Relaxed surfaces of MnFeB2 (Amm2)

Miller indices refer to the conventional cell with roughly a = 2.9 Å, b = 2.9 Å, c = 7.6 Å. A slab's termination, or an adsorbate's site, needn't be the most stable one. Unless it was free, the lattice is the bulk crystal's, which may come from another functional.

A (111) slab (8 B, 4 Fe and 4 Mn atoms, net moment 15 μB), relaxed in RPBE with the first 8 atoms held:
16
Lattice="4.086 0 0 -1.0779 4.0537 0 0 0 21.0821" pbc="T T F"
B 0.058 0.014 5.924
Mn 0.024 2.139 6.025
Fe 2.072 0.53 6.544
B 2.087 2.708 6.47
B 3.022 1.887 7.912
Mn 0.004 0.001 8.063
Fe 0.974 2.429 8.493
B 2.058 0.547 8.648
B 1.951 3.775 9.939
Mn 3.018 1.884 10.113
Fe 0.986 0.266 10.468
B 1.005 2.422 10.68
Mn 1.941 3.81 12.079
B 1.95 1.624 12.196
Fe -0.077 2.187 12.393
B 0.945 0.248 12.623

A (111) slab (8 B, 4 Fe and 4 Mn atoms, net moment 15 μB), relaxed in RPBE with the first 8 atoms held:
16
Lattice="4.086 0 0 -1.0779 4.0537 0 0 0 21.0821" pbc="T T F"
B 0.932 0.252 5.942
Fe -0.09 2.186 6.187
B 1.937 1.626 6.391
Mn 1.93 3.81 6.498
B 0.98 2.434 7.912
Fe 0.974 0.262 8.067
Mn 3.012 1.888 8.497
B 1.944 3.774 8.648
B 2.048 0.544 9.937
Fe 0.961 2.429 10.096
Mn 3.005 4.042 10.494
B 2.994 1.895 10.698
Fe 2.061 0.529 12.036
B 2.074 2.713 12.119
Mn 0.013 2.142 12.562
B 0.047 0.019 12.651

A (111) slab with H added as an adsorbate (16 B, 8 Fe, 1 H and 8 Mn atoms, net moment 29.7 μB), relaxed in RPBE with the first 16 atoms held:
33
Lattice="3.0081 4.0537 0 -5.1639 4.0537 0 0 0 21.0821" pbc="T T F"
B -5.106 4.068 5.924
B -1.02 4.068 5.924
Mn 0.024 2.139 6.025
Mn -1.054 6.193 6.025
B -1.999 2.708 6.47
Fe -3.092 4.583 6.544
Fe 0.994 4.583 6.544
B -3.077 6.762 6.47
B -1.064 1.887 7.912
B -2.142 5.941 7.912
Mn -5.16 4.055 8.063
Mn -1.074 4.055 8.063
Fe 0.974 2.429 8.493
Fe -0.104 6.483 8.493
B -3.106 4.601 8.648
B 0.98 4.601 8.648
B -2.131 3.78 9.935
B 1.949 3.775 9.944
Mn -1.063 1.89 10.11
Mn -2.145 5.939 10.108
Fe -4.179 4.315 10.472
Fe -0.084 4.321 10.486
B -3.083 2.423 10.666
B 1.004 2.425 10.682
Mn -2.157 3.803 12.066
Mn 1.961 3.807 12.092
B -3.21 5.653 12.145
B 0.864 5.686 12.135
Fe -0.073 2.17 12.417
Fe -1.16 6.242 12.39
B -4.211 4.29 12.629
B -0.157 4.336 12.653
H 0.532 3.516 13.452

A (111) slab (16 B, 8 Fe and 8 Mn atoms, net moment 29.9 μB), relaxed in RPBE with the first 16 atoms held:
32
Lattice="3.0081 4.0537 0 -5.1639 4.0537 0 0 0 21.0821" pbc="T T F"
B -5.106 4.068 5.924
B -1.02 4.068 5.924
Mn 0.024 2.139 6.025
Mn -1.054 6.193 6.025
B -1.999 2.708 6.47
Fe -3.092 4.583 6.544
Fe 0.994 4.583 6.544
B -3.077 6.762 6.47
B -1.064 1.887 7.912
B -2.142 5.941 7.912
Mn -5.16 4.055 8.063
Mn -1.074 4.055 8.063
Fe 0.974 2.429 8.493
Fe -0.104 6.483 8.493
B -3.106 4.601 8.648
B 0.98 4.601 8.648
B -2.135 3.774 9.941
B 1.95 3.773 9.94
Mn -1.069 1.881 10.115
Mn -2.147 5.935 10.115
Fe -4.179 4.319 10.469
Fe -0.092 4.316 10.47
B -3.082 2.419 10.679
B 1.004 2.42 10.679
Mn -2.146 3.804 12.081
Mn 1.938 3.805 12.08
B -3.215 5.675 12.203
B 0.871 5.672 12.2
Fe -0.079 2.182 12.395
Fe -1.159 6.238 12.396
B -4.222 4.3 12.626
B -0.136 4.296 12.628
